Relaxed structures: I4mm Pb2ZrTiO6(100) [perovskite (110)] on P4mm BaTiO3(110)

1 cell of Pb2ZrTiO6(100) on 2 of BaTiO3(110), with [010] along [1-10]; the film is strained by −1.1% and −2.5% in the plane and +1.8% along its normal. The learned potential PET-MAD placed the film on the substrate, for up to three pairs of terminations. DFT then relaxed up to 6 Å on each side of the interface, with the rest of the substrate held and the rest of the film rigid, and the same atoms of each slab alone.

The interface (14 Ba, 84 O, 14 Pb, 21 Ti and 7 Zr atoms), relaxed in r2SCAN+rVV10:
140
Lattice="0 5.6231 0 -8.0758 0 0 0 0 53.76" pbc="T T F"
O -6.103 1.396 7.213
O -2.065 1.396 7.213
Ba -4.04 5.618 8.235
Ba -0.002 5.618 8.235
O -4.111 2.929 8.396
O -0.073 2.929 8.396
Ti -6.017 2.592 8.477
Ti -1.979 2.592 8.477
O -6.12 4.353 9.72
O -2.082 4.353 9.72
O -6.091 1.456 9.884
O -2.053 1.456 9.884
Ba -8.06 2.79 11.233
Ba -4.022 2.79 11.233
Ti -5.972 5.542 11.19
Ti -1.935 5.542 11.19
O -4.129 5.612 11.188
O -0.091 5.612 11.188
O -6.101 1.406 12.616
O -2.063 1.406 12.616
O -6.101 4.217 12.616
O -2.063 4.217 12.616
Ba -8.063 0 14.022
Ba -4.025 0 14.022
Ti -5.989 2.812 14.022
O -4.123 2.812 14.022
Ti -1.951 2.812 14.022
O -0.085 2.812 14.022
O -6.101 1.406 15.427
O -2.063 1.406 15.427
O -6.101 4.217 15.427
O -2.063 4.217 15.427
Ti -5.989 0 16.833
O -4.123 0 16.833
Ti -1.951 0 16.833
O -0.085 0 16.833
Ba -8.063 2.812 16.833
Ba -4.025 2.812 16.833
O -6.101 1.406 18.239
O -2.063 1.406 18.239
O -6.101 4.217 18.239
O -2.063 4.217 18.239
Ba -8.063 0 19.645
Ba -4.025 0 19.645
Ti -5.989 2.812 19.645
O -4.123 2.812 19.645
Ti -1.951 2.812 19.645
O -0.085 2.812 19.645
O -2.067 1.4 21.043
O -6.106 4.199 21.049
O -2.069 4.207 21.046
O -6.103 1.391 21.055
Ti -5.982 0.02 22.446
Ba -4.016 2.816 22.45
Ti -1.939 0.004 22.464
Ba -8.066 2.813 22.451
O -4.139 5.616 22.456
O -0.09 5.613 22.453
O -2.068 1.392 23.84
O -6.115 1.364 23.867
O -6.106 4.186 23.87
O -2.068 4.22 23.861
Ba -8.053 0.011 25.264
Ba -4.046 0.015 25.262
Ti -5.972 2.845 25.256
O -4.139 2.799 25.265
Ti -1.935 2.814 25.273
O -0.091 2.808 25.28
O -2.1 1.413 26.615
O -6.115 1.378 26.724
O -6.129 4.13 26.667
O -2.137 4.125 26.67
Pb -7.83 2.993 28.023
Ti -6.039 0.095 28.133
Pb -3.942 3.012 28.053
O -8.047 5.495 28.063
O -4.151 5.507 28.091
Zr -1.988 0.06 28.154
O -6.142 4.134 29.4
O -6.172 1.259 29.576
O -2.142 4.128 29.598
O -2.137 1.367 29.674
Pb -3.843 0.232 31.025
O -4.029 2.685 31.028
O -0.111 2.688 31.013
Zr -6.018 2.896 30.99
Ti -1.981 2.888 30.988
Pb -7.945 0.229 31.074
O -2.135 1.35 32.355
O -6.194 1.301 32.457
O -2.144 4.085 32.464
O -6.205 4.19 32.525
Ti -6.006 0.077 33.894
Zr -1.967 0.061 33.894
Pb -7.833 3.024 33.895
Pb -3.823 2.99 33.9
O -8.067 5.505 33.894
O -4.16 5.494 33.891
O -6.192 1.301 35.329
O -6.206 4.186 35.256
O -2.168 1.378 35.419
O -2.156 4.113 35.351
Pb -7.861 0.178 36.794
Pb -3.795 0.212 36.789
O -4.029 2.693 36.788
O -0.122 2.682 36.785
Zr -6.005 2.873 36.788
Ti -1.968 2.889 36.788
O -6.194 1.301 38.245
O -2.168 1.374 38.15
O -2.154 4.113 38.223
O -6.205 4.19 38.314
Ti -6.006 0.077 39.682
Zr -1.967 0.061 39.682
Pb -7.833 3.024 39.683
Pb -3.823 2.99 39.688
O -8.067 5.505 39.682
O -4.16 5.494 39.679
O -6.206 4.186 41.044
O -6.192 1.301 41.117
O -2.156 4.113 41.139
O -2.168 1.378 41.208
Pb -7.992 0.146 42.45
Pb -3.803 0.195 42.531
O -0.117 2.767 42.542
O -4.034 2.675 42.642
Zr -6.041 2.845 42.601
Ti -1.977 2.924 42.647
O -2.014 1.276 43.789
O -6.165 4.535 43.775
O -2.096 4.077 44.093
O -6.234 1.682 44.356
Ti -6.059 5.453 45.332
O -4.159 0.207 45.462
Zr -1.991 0.278 45.468
Pb -4.042 2.772 45.521
O -8.041 0.024 45.588
Pb -7.934 2.911 45.612
O -6.037 4.062 46.458
O -2.096 1.875 46.551

The strained slab of I4mm Pb2ZrTiO6(100) [perovskite (110)] alone (42 O, 14 Pb, 7 Ti and 7 Zr atoms), relaxed in r2SCAN+rVV10:
70
Lattice="0 5.6231 0 -8.0758 0 0 0 0 33.6" pbc="T T F"
O -2.072 4.394 6.987
O -6.082 4.553 7.005
Pb -8.057 3.416 7.432
Pb -4.104 3.397 7.464
O -8.064 5.494 8.426
O -4.13 5.481 8.48
Ti -6.083 0.002 8.582
Zr -2.042 0.074 8.576
O -6.127 1.726 9.276
O -2.083 1.894 9.46
O -6.137 4.518 10.003
O -2.062 4.54 10.137
Zr -6.055 2.706 11.092
Ti -2.007 2.755 11.118
O -4.053 2.931 11.218
O -0.128 2.927 11.237
Pb -8.025 5.392 11.38
Pb -3.976 5.377 11.359
O -2.123 1.338 12.423
O -6.2 1.293 12.624
O -2.176 4.086 12.712
O -6.211 4.182 12.692
Ti -6.012 0.07 14.061
Zr -1.972 0.053 14.06
Pb -7.839 3.016 14.062
Pb -3.829 2.982 14.067
O -8.073 5.497 14.06
O -4.165 5.486 14.058
O -6.212 4.178 15.423
O -6.197 1.294 15.495
O -2.162 4.105 15.518
O -2.173 1.371 15.586
Pb -7.867 0.171 16.961
Pb -3.801 0.205 16.956
O -4.035 2.686 16.954
O -0.128 2.674 16.952
Zr -6.01 2.865 16.955
Ti -1.974 2.881 16.955
O -2.174 1.367 18.317
O -6.2 1.293 18.412
O -2.16 4.105 18.39
O -6.211 4.182 18.48
Ti -6.012 0.07 19.849
Zr -1.972 0.053 19.849
O -8.073 5.497 19.849
O -4.165 5.486 19.846
Pb -7.839 3.016 19.85
Pb -3.829 2.982 19.855
O -6.212 4.178 21.211
O -6.197 1.294 21.284
O -2.162 4.105 21.306
O -2.173 1.371 21.375
Pb -7.998 0.139 22.617
Pb -3.808 0.187 22.698
O -0.122 2.76 22.709
O -4.04 2.667 22.809
Zr -6.047 2.837 22.768
Ti -1.982 2.916 22.814
O -6.17 4.527 23.942
O -2.019 1.268 23.956
O -2.101 4.069 24.26
O -6.239 1.674 24.523
Ti -6.064 5.445 25.499
O -4.165 0.2 25.629
Zr -1.996 0.27 25.635
Pb -4.047 2.764 25.688
O -8.047 0.016 25.755
Pb -7.939 2.903 25.779
O -6.043 4.054 26.625
O -2.101 1.867 26.717
